Relaxed point defects in AgCuZnSiTe4 (I-4)

Each is one defect in a periodic cell, named by the atoms that it adds and removes. Nearby atoms may have rearranged, and its site needn't be the most stable one. Unless it was free, the lattice is the bulk crystal's, which may come from another functional.

One interstitial H atom (Ag6Cu6HSi6Te24Zn6, charge +1), loosely relaxed in r2SCAN:
49
Lattice="3.0355 -9.1064 -6.1241 3.0355 9.1064 -6.1241 9.1064 -3.0355 6.1241" pbc="T T T"
Zn 6.074 -3.012 -9.224
Si 9.175 -0.1 -9.08
Zn 5.964 3.164 -9.072
Te 4.508 -4.603 -7.717
Te 4.569 1.367 -7.658
Te 7.565 -1.425 -7.631
Cu 6.309 -5.77 -6.438
Ag 9.083 -3.128 -6.104
Cu 6.073 -0.006 -6.121
Cu 12.115 -0.037 -6.093
Ag 9.112 3.021 -6.113
Cu 6.062 6.058 -6.108
H 5.738 -6.819 -5.19
Te 13.523 -4.55 -4.595
Te 4.685 -1.506 -4.591
Te 10.72 -1.535 -4.577
Te 7.45 1.499 -4.582
Te 4.671 4.563 -4.586
Te 7.443 -4.611 -4.504
Te 4.496 -7.772 -4.375
Si 6.053 -3.012 -3.056
Si 12.134 -3.033 -3.074
Zn 3.02 0 -3.1
Zn 9.103 0.007 -3.059
Si 6.102 3.063 -3.095
Zn 9.167 -6.115 -3.039
Te 10.597 -10.449 -1.568
Te 10.602 -4.409 -1.555
Te 1.577 -1.672 -1.574
Te 4.579 1.631 -1.611
Te 10.606 1.657 -1.556
Te 7.631 4.423 -1.559
Te 7.628 -7.728 -1.518
Te 4.553 -4.406 -1.52
Te 7.603 -1.648 -1.547
Ag 12.087 -6.055 0.044
Cu 9.094 -3.036 -0.013
Ag 6.058 -0.014 0.008
Ag 12.128 -0.007 -0.017
Cu 9.115 3.035 -0.012
Te 7.722 -4.53 1.542
Te 10.479 -1.539 1.534
Te 7.727 1.529 1.522
Te 10.442 -7.607 1.554
Te 4.418 -1.551 1.555
Si 9.109 0 3.025
Si 9.089 -6.054 3.062
Zn 6.095 -3.033 3.06
Ag 9.067 -3.079 5.983

One interstitial H atom (Ag6Cu6HSi6Te24Zn6, charge -1), relaxed in r2SCAN:
49
Lattice="3.0355 -9.1064 -6.1241 3.0355 9.1064 -6.1241 9.1064 -3.0355 6.1241" pbc="T T T"
Zn 6.071 -2.989 -9.103
Te 7.608 -1.338 -7.65
Te 4.615 1.355 -7.713
Te 4.635 -4.575 -7.522
Ag 15.005 -2.985 -6.214
Cu 12.159 -0.097 -6.188
Ag 9.089 -3.06 -6.102
Cu 6.061 -0.014 -6.103
Ag 9.06 3.027 -6.114
Cu 6.006 6.058 -6.088
Cu 6.077 -6.078 -6.045
Te 4.634 -7.607 -4.604
Te 13.491 -4.586 -4.561
Te 10.743 -1.503 -4.559
Te 4.615 4.547 -4.563
Te 7.448 -4.571 -4.504
Te 4.675 -1.493 -4.523
Te 7.416 1.502 -4.535
Si 6.069 -9.056 -3.06
Zn 3.035 -6.059 -3.098
Si 12.133 -3.039 -3.068
Zn 9.107 -6.075 -3.003
Si 6.055 -3.03 -3.025
Zn 3.016 -0.002 -3.005
Zn 9.107 0.002 -3.035
Si 12.115 3.039 -3.044
Si 6.054 3.077 -3.048
Te 10.711 -10.318 -1.68
Te 7.607 4.489 -1.596
Te 7.6 -7.714 -1.507
Te 4.495 -4.406 -1.535
Te 10.608 -4.411 -1.527
Te 7.598 -1.655 -1.516
Te 1.493 -1.648 -1.506
Te 4.515 1.686 -1.531
Te 10.569 1.666 -1.514
Ag 12.135 -0.096 -0.074
Cu 9.047 -3.091 0.015
Ag 5.973 -0.059 -0.01
Cu 9.001 3.073 -0.022
Ag 12.064 -6.052 0.11
Te 10.514 -1.632 1.534
Te 7.595 1.58 1.491
Te 10.407 -7.644 1.566
Te 7.67 -4.554 1.589
Te 4.362 -1.548 1.595
H 10.551 1.365 1.729
Si 9.656 0.54 2.609
Zn 6.171 -2.881 3.171
